Relaxed point defects in Ta5NbC4 (C2/m)

Each is one defect in a periodic cell, named by the atoms that it adds and removes. Nearby atoms may have rearranged, and its site needn't be the most stable one. Unless it was free, the lattice is the bulk crystal's, which may come from another functional.

Lu in place of one Ta atom (C24LuNb6Ta29), relaxed in r2SCAN:
60
Lattice="2.975 0 -12.135 8.306 -4.6665 -6.0646 -16.6121 0 12.1291" pbc="T T T"
Ta 5.473 -1.613 -13.22
Ta 7.236 -3.135 -11.076
C 2.573 -1.558 -10.643
Ta 4.716 -1.585 -10.024
C 0.084 -3.1 -9.634
C 0.093 0 -9.611
Nb 2.234 -3.111 -9.092
C 4.383 -3.116 -8.564
Ta 6.554 -3.137 -8.104
Ta -0.254 -1.559 -8.141
C 1.896 -1.554 -7.554
Ta -2.833 -3.053 -7.155
Ta -2.816 0 -7.115
Ta 1.529 -3.115 -6.061
Ta 5.783 -3.118 -5.023
Ta -1.07 -1.532 -5.012
C -5.733 -3.108 -4.578
C 1.067 -1.555 -4.588
C -5.736 0 -4.577
Ta -3.59 -3.081 -3.96
Ta 3.24 -1.547 -3.997
Ta -3.594 0 -3.983
C -8.222 -1.566 -3.569
C -1.43 -3.065 -3.518
C -1.413 0 -3.529
Nb 0.73 -3.119 -3.061
Nb -6.072 -1.556 -3.028
C 2.901 -3.121 -2.536
C -3.923 -1.551 -2.499
Ta -8.56 -3.108 -2.077
Ta -8.548 0 -2.146
Ta -1.752 -1.53 -2.04
C -6.41 -3.112 -1.489
C 0.4 -1.558 -1.49
C -6.418 0 -1.495
Ta -4.282 -3.115 -1.028
Ta -4.28 0 -1.035
Ta -0.004 -3.117 0
Ta -6.777 -1.552 0.003
Ta -13.592 0 0.017
Lu -9.423 0 0.908
Ta -2.523 -1.548 1.042
C -7.239 -3.111 1.477
C -7.168 0 1.484
Ta -5.066 -3.12 2.067
Ta -5.044 0 2.082
C -9.736 -1.602 2.546
Nb -7.577 -1.548 3.003
Nb -14.374 0 3.04
C -5.405 -1.546 3.528
C -12.224 0 3.553
Ta -10.057 0 3.975
C -7.906 -3.108 4.575
C -7.906 0 4.572
Ta -12.588 -1.551 5.037
Ta -8.31 -1.55 6.065
Ta -15.115 0 6.067
Ta -10.83 0 7.095
Nb -15.86 0 9.091
C -13.709 0 9.629

Lu in place of one Nb atom (C24LuNb5Ta30), relaxed in r2SCAN:
60
Lattice="2.975 0 -12.135 8.306 -4.6665 -6.0646 -16.6121 0 12.1291" pbc="T T T"
Ta 7.254 -3.11 -11.09
C 2.572 -1.592 -10.688
Ta 4.73 -1.563 -10.061
C 0.074 -3.115 -9.62
C 0.029 0 -9.633
Nb 2.231 -3.111 -9.101
Lu 2.231 0 -9.101
C 4.389 -3.115 -8.582
Ta -0.268 -1.563 -8.142
C 1.89 -1.592 -7.515
Ta -2.791 -3.11 -7.112
Ta -2.785 0 -7.108
Ta 1.485 0 -6.061
Ta 1.479 -3.124 -6.048
Ta 5.765 -3.104 -5.029
Ta -1.052 -1.557 -5.025
C -5.734 -3.074 -4.623
C 1.074 -1.555 -4.577
C -5.739 0 -4.585
Ta -3.576 -3.104 -3.996
Ta 3.227 -1.553 -3.985
Ta -3.584 0 -3.99
C -1.409 -3.11 -3.553
C -8.232 -1.552 -3.556
C -1.411 0 -3.555
Nb 0.744 -3.11 -3.034
Nb -6.075 -1.556 -3.037
Nb 0.744 0 -3.034
C 2.896 -3.11 -2.514
C -3.917 -1.552 -2.517
Ta -8.574 -3.104 -2.077
Ta -1.74 -1.553 -2.083
Ta -8.565 0 -2.083
C -6.416 -3.074 -1.45
C 0.413 -1.555 -1.491
C -6.411 0 -1.488
Ta -4.277 -3.104 -1.038
Ta -11.097 -1.557 -1.048
Ta -4.287 0 -1.041
Ta 0.009 -3.124 -0.02
Ta -6.827 -1.543 0.017
Ta 0.002 0 -0.006
Ta -2.541 -1.563 1.035
Ta -9.365 0 1.035
C -7.232 -3.112 1.488
C -7.244 0 1.492
Ta -5.079 -3.114 2.08
Ta -5.093 0 2.083
C -9.715 -1.556 2.511
Nb -7.562 -1.556 3.031
C -5.41 -1.556 3.551
C -12.179 0 3.56
Ta -10.046 -3.114 3.982
Ta -10.031 0 3.979
C -7.893 -3.112 4.574
C -7.88 0 4.569
Ta -12.583 -1.563 5.027
Ta -8.297 -1.543 6.045
Ta -10.838 0 7.103
C -13.714 0 9.616

Lu in place of one C atom (C23LuNb6Ta30), relaxed in r2SCAN:
60
Lattice="2.975 0 -12.135 8.306 -4.6665 -6.0646 -16.6121 0 12.1291" pbc="T T T"
Ta 5.509 -1.616 -13.228
C 2.553 -1.558 -10.639
Ta 4.608 -1.646 -9.966
C 0.111 -3.109 -9.588
C 0.095 0 -9.599
Nb 2.249 -3.14 -9.063
C 4.414 -3.16 -8.516
Ta -0.241 -1.554 -8.123
C 1.93 -1.527 -7.571
Ta -2.797 -3.051 -7.163
Ta -2.79 0 -7.097
Ta 1.912 -2.981 -6.058
Ta -1.006 -1.588 -5.031
C -5.753 -3.109 -4.574
C 1.125 -1.578 -4.594
C -5.726 0 -4.561
Ta -3.562 0 -4.001
Ta -3.698 -3.021 -3.902
C -1.383 -3.153 -3.635
C -1.374 0 -3.586
C -8.195 -1.557 -3.524
Nb -6.057 -1.526 -2.999
Nb 0.797 -3.04 -2.93
C 2.949 -3.137 -2.537
C -3.892 -1.507 -2.452
Ta -8.547 -3.113 -2.058
Ta -1.725 -1.548 -2.082
Ta -8.523 0 -2.083
C -6.376 -3.14 -1.506
C 0.415 -1.547 -1.476
C -6.412 0 -1.408
Ta -4.213 -3.136 -1.006
Ta -4.181 0 -1.023
Ta -0.025 -3.143 0.003
Ta -6.394 -1.685 0.007
Ta -13.516 0 0.011
Ta -10.565 0 0.922
Lu -8.268 0 0.91
Ta -9.312 -3.078 1.034
Ta -2.514 -1.562 1.051
C -7.181 -3.088 1.47
Ta -5.015 -3.128 2.094
Ta -4.99 0 2.085
C -9.689 -1.513 2.429
Nb -7.51 -1.627 3.135
Nb -14.381 0 3.054
C -5.357 -1.529 3.528
C -12.229 0 3.573
Ta -10.001 0 3.935
Ta -10.031 -3.118 3.983
C -7.891 -3.119 4.589
C -7.875 0 4.583
Ta -12.519 -1.53 5.058
Ta -8.331 -1.524 6.068
Ta -15.064 0 6.083
Ta -10.82 -3.105 7.116
Ta -10.828 0 7.132
Ta -13.321 -1.539 8.158
Nb -15.831 0 9.061
C -13.687 0 9.625
